Relaxed point defects in InNb3O9 (P21)

Each is one defect in a periodic cell, named by the atoms that it adds and removes. Nearby atoms may have rearranged, and its site needn't be the most stable one. Unless it was free, the lattice is the bulk crystal's, which may come from another functional.

In in place of one O atom (In9Nb24O71, charge +6, atomic moments summing to 0.8 μB), loosely relaxed in r2SCAN:
104
Lattice="-0.1992 7.496 8.2629 0.1992 7.496 -8.2629 -10.1899 7.496 0.0517" pbc="T T T"
O -3.255 9.623 -7.323
O -8.348 13.023 -7.312
O -0.606 8.602 -6.509
Nb -2.3 9.333 -5.776
Nb -7.341 12.614 -5.613
O -8.038 14.802 -5.527
O -1.494 11.057 -5.353
O -6.5 10.956 -5.324
In -10.033 14.791 -4.655
O -3.705 9.528 -4.359
O -8.821 12.456 -4.382
O -8.87 17.196 -4.409
O -3.68 12.511 -4.331
O -6.364 13.364 -4.003
O -1.18 5.803 -3.883
O -6.336 8.746 -3.871
O -1.206 8.74 -3.916
In -0.075 3.563 -3.606
In -0.088 11.199 -3.648
In -5.049 11.017 -3.543
O -8.546 14.836 -2.954
O -3.438 14.81 -2.908
O -3.387 7.311 -2.848
O -7.014 11.102 -2.607
O -1.945 11.06 -2.563
Nb -2.582 5.591 -2.517
Nb -2.479 9.171 -2.52
Nb -7.673 9.254 -2.499
Nb -7.774 13.091 -2.457
Nb -2.683 13.103 -2.469
Nb -7.77 16.691 -2.425
O -4.285 9.686 -1.822
O -4.33 12.334 -1.802
O -9.397 9.697 -1.652
O -9.411 12.366 -1.738
O -9.452 17.213 -1.714
O -9.369 19.872 -1.648
O -6.702 5.884 -0.968
O -6.732 8.666 -0.974
O -6.771 13.406 -0.975
O -1.572 13.454 -0.979
O -6.83 16.155 -0.952
O -1.624 5.887 -0.936
O -1.633 8.623 -0.936
O -4.55 7.262 -0.158
O -4.484 14.716 -0.242
Nb -4.839 9.068 -0.052
O -9.433 14.762 -0.136
Nb -0.171 1.916 0.017
Nb -4.986 5.097 -0.005
Nb -0.155 12.609 0.016
Nb -5.161 12.691 0.037
Nb -5.072 16.415 -0.008
Nb -10.166 13.009 0.097
Nb -10.182 16.513 0.112
O -5.739 10.969 0.215
O -5.748 18.468 0.237
O -0.724 3.599 0.284
O -0.732 10.931 0.282
In -7.297 7.277 0.501
O -8.563 9.022 0.937
O -3.414 12.403 0.932
O -3.369 4.859 1.004
O -3.359 9.684 1.002
O -8.548 12.239 1.053
O -8.565 17.305 1.057
O -5.972 5.95 1.699
O -5.988 8.597 1.722
O -0.749 5.962 1.795
O -0.761 8.583 1.806
O -5.901 13.439 1.76
O -0.783 13.444 1.758
O -5.916 16.052 1.813
Nb -7.6 12.946 2.493
Nb -2.55 12.931 2.478
Nb -7.601 16.665 2.51
Nb -2.505 5.448 2.555
O -3.163 7.304 2.61
Nb -2.44 9.339 2.589
Nb -7.589 9.49 2.64
O -8.334 14.799 2.613
O -3.154 14.798 2.607
O -6.714 11.134 2.918
O -1.675 11.07 2.924
In -5.092 7.386 3.566
In -5.019 14.864 3.707
In -10.158 14.835 3.823
O -3.938 9.563 3.908
O -3.869 12.529 3.915
O -8.966 12.556 3.959
O -9.008 17.056 3.972
O -6.621 8.778 4.26
O -1.382 5.802 4.402
O -1.427 8.774 4.389
O -6.477 13.36 4.371
In -5.293 11.116 4.688
O -8.716 14.807 5.521
O -7.227 11.04 5.654
O -2.16 11.026 5.703
Nb -7.901 13.04 5.728
Nb -2.829 9.171 5.805
O -4.488 12.315 6.448
O -4.564 9.654 6.481
O -1.803 8.588 7.281

In in place of one Nb atom (In9Nb23O72, charge -2), loosely relaxed in r2SCAN:
104
Lattice="-0.1992 7.496 8.2629 0.1992 7.496 -8.2629 -10.1899 7.496 0.0517" pbc="T T T"
O -3.251 9.657 -7.259
O -0.593 8.598 -6.448
Nb -2.288 9.359 -5.76
Nb -7.403 12.971 -5.723
O -8.034 14.822 -5.636
O -6.538 11.086 -5.334
O -1.463 11.074 -5.324
In -9.972 14.9 -4.613
O -3.733 9.594 -4.354
O -8.748 12.463 -4.354
O -8.851 17.087 -4.409
O -3.668 12.522 -4.345
O -1.19 5.841 -3.873
O -6.333 8.814 -3.855
O -1.258 8.753 -3.87
O -6.278 13.338 -3.846
In -0.039 3.603 -3.621
In -5.149 11.117 -3.584
In -0.021 11.112 -3.601
O -3.449 7.325 -2.89
O -8.627 14.724 -2.91
O -3.415 14.823 -2.892
O -7.067 11.058 -2.564
O -1.949 11.07 -2.574
Nb -2.658 5.599 -2.494
Nb -7.712 9.158 -2.454
Nb -2.578 9.206 -2.467
Nb -7.749 13.082 -2.477
Nb -2.64 13.1 -2.487
In -7.729 16.662 -2.515
O -4.306 4.843 -1.765
O -4.346 9.681 -1.782
O -4.313 12.343 -1.799
O -9.457 9.67 -1.736
O -9.419 12.302 -1.75
O -9.592 17.207 -1.744
O -9.382 19.87 -1.733
O -1.655 5.891 -0.97
O -6.745 13.395 -0.957
O -1.644 13.388 -0.959
O -6.734 5.949 -0.902
O -1.762 8.647 -0.901
O -6.774 8.665 -0.938
O -6.771 16.106 -0.813
O -4.425 7.24 -0.201
O -9.561 14.728 -0.202
O -4.406 14.697 -0.186
O -9.552 7.24 -0.145
Nb -10.121 16.46 -0.059
Nb -0.041 5.192 0.007
Nb -10.149 8.945 0.038
Nb -5.027 8.945 -0.005
Nb -5.143 12.718 0.044
Nb -0.044 12.685 0.031
Nb -5.144 16.383 -0.04
Nb -5.143 5.195 0.053
O -0.647 3.492 0.246
O -5.709 10.992 0.231
O -0.663 10.996 0.264
O -5.704 18.482 0.273
O -3.388 4.927 0.985
O -8.532 9.651 0.99
O -3.443 9.655 1.002
O -8.5 12.433 1.003
O -3.398 12.392 0.993
O -8.564 17.153 1.017
O -8.487 19.906 1.007
O -5.835 5.932 1.829
O -0.753 5.923 1.79
O -5.894 8.603 1.774
O -0.771 8.579 1.824
O -5.858 13.422 1.789
O -0.76 13.429 1.8
O -5.875 16.087 1.878
Nb -2.486 5.451 2.511
Nb -2.41 9.339 2.501
Nb -7.537 9.383 2.534
Nb -2.516 12.939 2.525
Nb -7.604 12.993 2.54
Nb -7.555 16.873 2.533
O -3.15 7.317 2.618
O -8.259 14.841 2.613
O -3.161 14.804 2.619
O -6.768 11.112 2.909
O -1.64 11.08 2.92
In -5.054 7.369 3.644
In -10.139 14.873 3.695
In -5.062 14.928 3.653
O -3.846 9.59 3.907
O -8.96 12.527 3.935
O -3.878 12.465 3.924
O -9.013 17.092 3.917
O -6.412 8.84 4.318
O -1.364 5.836 4.4
O -1.401 8.776 4.396
O -6.485 13.444 4.374
In -5.338 10.99 4.65
O -8.713 14.818 5.395
O -2.131 11.066 5.698
O -7.16 11.18 5.701
Nb -2.789 9.209 5.792
Nb -7.857 13.028 5.808
O -4.531 9.663 6.493
O -1.895 8.649 7.324

In in place of one Nb atom (In9Nb23O72, charge -1, atomic moments summing to 0.8 μB), loosely relaxed in r2SCAN:
104
Lattice="-0.1992 7.496 8.2629 0.1992 7.496 -8.2629 -10.1899 7.496 0.0517" pbc="T T T"
O -3.194 9.689 -7.247
O -0.584 8.59 -6.445
Nb -2.231 9.351 -5.703
Nb -7.398 12.964 -5.725
O -8.028 14.822 -5.643
O -6.553 11.089 -5.335
O -1.452 11.076 -5.31
In -9.956 14.86 -4.612
O -3.715 9.589 -4.353
O -8.769 12.495 -4.35
O -8.852 17.089 -4.42
O -3.673 12.508 -4.339
O -1.199 5.837 -3.883
O -1.242 8.749 -3.866
O -6.316 8.823 -3.861
O -6.281 13.337 -3.853
In -0.036 3.611 -3.623
In -5.152 11.095 -3.58
In -0.003 11.1 -3.564
O -3.443 7.32 -2.881
O -8.614 14.724 -2.905
O -3.419 14.817 -2.88
O -7.064 11.063 -2.559
O -1.949 11.06 -2.572
Nb -2.654 5.588 -2.491
Nb -7.715 9.153 -2.46
Nb -2.587 9.194 -2.458
Nb -7.749 13.083 -2.473
Nb -2.639 13.087 -2.485
In -7.739 16.644 -2.547
O -4.349 9.685 -1.775
O -9.42 12.311 -1.75
O -4.319 12.347 -1.774
O -4.305 4.84 -1.747
O -9.459 9.671 -1.748
O -9.579 17.205 -1.74
O -9.386 19.877 -1.738
O -1.658 5.889 -0.968
O -1.653 13.389 -0.956
O -6.739 13.471 -0.961
O -6.735 5.947 -0.897
O -1.753 8.646 -0.904
O -6.775 8.67 -0.94
O -6.791 16.04 -0.749
O -9.562 7.245 -0.157
O -4.447 7.22 -0.2
O -9.565 14.727 -0.193
O -4.481 14.769 -0.221
Nb -10.119 16.457 -0.053
Nb -5.147 5.201 0.049
Nb -0.044 5.198 0.014
Nb -5.033 8.933 -0.002
Nb -10.146 8.953 0.029
Nb -5.169 12.686 0.044
Nb -0.045 12.688 0.032
Nb -4.979 16.5 0.045
O -0.647 3.493 0.242
O -5.767 10.988 0.226
O -5.772 18.462 0.22
O -0.655 10.993 0.255
O -3.416 4.901 0.998
O -8.541 9.654 0.986
O -3.459 9.666 0.993
O -8.499 12.435 1
O -3.429 12.436 0.975
O -8.524 17.145 0.979
O -8.493 19.908 1.007
O -5.831 5.929 1.825
O -0.763 5.924 1.795
O -5.891 8.6 1.775
O -0.769 8.59 1.814
O -5.861 13.443 1.784
O -0.772 13.425 1.797
O -5.845 16.128 1.866
Nb -2.497 5.447 2.518
Nb -2.411 9.333 2.483
Nb -7.543 9.375 2.524
Nb -2.522 12.936 2.524
Nb -7.6 12.979 2.538
Nb -7.554 16.865 2.528
O -3.152 7.31 2.611
O -8.243 14.845 2.62
O -3.158 14.81 2.622
O -6.771 11.111 2.905
O -1.658 11.077 2.914
In -5.053 7.361 3.649
In -10.132 14.842 3.687
In -5.059 14.908 3.655
O -3.845 9.573 3.903
O -8.971 12.542 3.935
O -3.886 12.474 3.924
O -9.007 17.102 3.91
O -6.403 8.844 4.313
O -1.384 5.846 4.397
O -1.396 8.76 4.384
O -6.481 13.424 4.379
In -5.334 10.97 4.649
O -8.701 14.825 5.39
O -2.135 11.059 5.684
O -7.172 11.169 5.702
Nb -2.771 9.19 5.765
Nb -7.86 13.028 5.811
O -4.532 9.674 6.502
O -1.907 8.657 7.322
